Relaxed crystal structures

KBaYB6O12 (R3), relaxed in r2SCAN:
{"group": "R3", "cell": {"a": 7.197, "c": 17.538}, "sites": [["K", "3a", 0, 0, -0.0031], ["Ba", "3a", 0, 0, 0.4191], ["Y", "3a", 0, 0, 0.2084], ["B", "9b", 0.0445, 0.2159, 0.7957], ["B", "9b", 0.1689, 0.7205, 0.2936], ["O", "9b", 0.0139, 0.7695, 0.2931], ["O", "9b", 0.0525, 0.2122, 0.6269], ["O", "9b", 0.0799, 0.4149, 0.798], ["O", "9b", 0.1667, 0.7095, 0.4613]]}

Ba2YInTe5 (Cmc21), relaxed in HSE06:
{"group": "Cmc2_1", "cell": {"a": 4.552, "b": 20.431, "c": 14.297}, "sites": [["Ba", "4a", 0, 0.1196, 0], ["Ba", "4a", 0, 0.13, 0.3649], ["Y", "4a", 0, 0.2087, 0.6615], ["In", "4a", 0, 0.4422, 0.2469], ["Te", "4a", 0, 0.0507, 0.6307], ["Te", "4a", 0, 0.2914, 0.0189], ["Te", "4a", 0, 0.3095, 0.3134], ["Te", "4a", 0, 0.3549, 0.6799], ["Te", "4a", 0, 0.4968, 0.9168]]}

LiBaYTe3 (Cmcm), relaxed in r2SCAN:
{"group": "Cmcm", "cell": {"a": 4.546, "b": 14.996, "c": 11.492}, "sites": [["Li", "4c", 0, 0.4721, 0.25], ["Ba", "4c", 0, 0.7499, 0.25], ["Y", "4a", 0, 0, 0], ["Te", "4c", 0, 0.0735, 0.25], ["Te", "8f", 0, 0.3644, 0.0575]]}

NaBaY(BO3)2 (R-3), relaxed in r2SCAN:
{"group": "R-3", "cell": {"a": 5.345, "c": 35.929}, "sites": [["Na", "6c", 0, 0, 0.1172], ["Ba", "6c", 0, 0, 0.3984], ["Y", "3a", 0, 0, 0], ["Y", "3b", 0, 0, 0.5], ["B", "6c", 0, 0, 0.2062], ["B", "6c", 0, 0, 0.294], ["O", "18f", 0.0421, 0.4609, 0.8727], ["O", "18f", 0.0369, 0.5166, 0.3729]]}

Ba2YAlTe5 (Cmc21), relaxed in r2SCAN:
{"group": "Cmc2_1", "cell": {"a": 4.49, "b": 20.355, "c": 14.34}, "sites": [["Ba", "4a", 0, 0.1219, 0], ["Ba", "4a", 0, 0.1254, 0.3594], ["Y", "4a", 0, 0.2036, 0.6592], ["Al", "4a", 0, 0.4379, 0.2611], ["Te", "4a", 0, 0.0447, 0.6567], ["Te", "4a", 0, 0.297, 0.0157], ["Te", "4a", 0, 0.3124, 0.313], ["Te", "4a", 0, 0.3504, 0.6784], ["Te", "4a", 0, 0.5001, 0.9172]]}
